Relaxed point defects in SrMg2V2O8 (I41cd)

Each is one defect in a periodic cell, named by the atoms that it adds and removes. Nearby atoms may have rearranged, and its site needn't be the most stable one. Unless it was free, the lattice is the bulk crystal's, which may come from another functional.

One O vacancy (Mg16O63Sr8V16), relaxed in r2SCAN:
103
Lattice="-6.115 -6.115 -4.2228 6.115 -6.115 4.2228 -24.4602 0 0" pbc="T T T"
Sr -18.314 -6.165 -4.165
O -22.326 -6.164 -3.615
O -9.996 -6.156 -3.6
O -26.609 -6.12 -3.61
O -14.329 -6.121 -3.614
V -27.691 -7.104 -2.788
V -15.383 -7.148 -2.809
V -21.25 -5.165 -2.798
V -8.952 -5.131 -2.787
Sr -24.459 -6.147 -2.098
Sr -12.163 -6.14 -2.118
O -20.104 -6.182 -2.038
O -16.535 -6.136 -2.04
O -7.771 -6.127 -2.035
O -4.392 -6.061 -2.043
O -22.468 -8.223 -1.851
O -26.379 -4.091 -1.853
O -14.157 -4.068 -1.852
Mg -20.351 -8.217 -1.805
O -10.243 -8.215 -1.842
Mg -8.118 -8.186 -1.799
Mg -16.285 -4.099 -1.795
Mg -3.98 -4.073 -1.785
O -14.432 -8.087 -1.709
O -26.726 -8.042 -1.706
O -22.208 -4.228 -1.701
O -9.956 -4.231 -1.703
O -18.334 -8.271 -1.513
O -6.104 -8.287 -1.507
O -18.312 -4.035 -1.495
V -5.103 -9.36 -0.693
V -17.338 -9.348 -0.694
V -23.463 -9.059 -0.711
V -11.217 -9.077 -0.69
V -25.418 -3.227 -0.692
V -13.178 -3.225 -0.699
V -19.315 -2.954 -0.688
V -7.19 -2.823 -0.532
O -0.028 -7.9 0.01
Sr -18.315 -6.157 0.022
O -18.362 -10.491 0.064
O -6.121 -10.508 0.062
O -12.236 -7.94 0.073
Sr -6.115 -6.208 0.125
O -12.163 -4.37 0.062
O 0.055 -4.363 0.072
O -18.303 -1.808 0.08
O -6.003 -1.723 0.067
O -4.111 -4.19 0.228
O -14.28 -10.311 0.273
O -2.01 -10.283 0.254
Mg -20.39 -10.224 0.305
Mg -8.157 -10.228 0.304
Mg -14.271 -8.186 0.31
Mg -2.055 -8.161 0.316
O -20.393 -8.113 0.257
O -8.151 -8.1 0.266
O -16.252 -4.197 0.263
Mg -22.376 -4.122 0.322
Mg -10.114 -4.138 0.318
Mg -16.258 -2.07 0.314
Mg -4.036 -2.058 0.314
O -22.4 -1.973 0.275
O -10.133 -2.003 0.265
O -22.573 -10.012 0.437
O -10.282 -10.03 0.411
O -16.405 -8.388 0.404
O -4.185 -8.391 0.408
O -7.989 -4.042 0.427
O -20.26 -3.901 0.406
O -14.117 -2.27 0.4
O -1.898 -2.275 0.403
O -14.324 -6.164 0.604
O -10.098 -6.155 0.619
O -22.332 -6.147 0.6
O -2.126 -6.122 0.557
V -9.027 -7.158 1.435
V -21.244 -7.136 1.41
V -15.401 -5.166 1.417
V -3.197 -5.139 1.392
Sr -12.206 -6.151 2.128
Sr -0.009 -6.187 2.143
O -16.547 -6.185 2.175
O -7.893 -6.161 2.229
O -4.309 -6.178 2.165
O -20.099 -6.112 2.164
O -1.92 -8.2 2.334
Mg -16.286 -8.22 2.426
O -14.168 -8.216 2.377
Mg -4.027 -8.216 2.431
Mg -20.36 -4.07 2.422
O -10.253 -4.09 2.381
Mg -8.122 -4.114 2.436
O 1.99 -4.091 2.376
O -9.996 -8.09 2.521
O 2.277 -8.085 2.511
O -14.452 -4.23 2.52
O -2.236 -4.219 2.497
O -18.31 -8.268 2.705
O -6.062 -8.262 2.707
O -6.098 -4.051 2.729
O -18.333 -4.02 2.678
Sr -18.33 -6.154 4.193
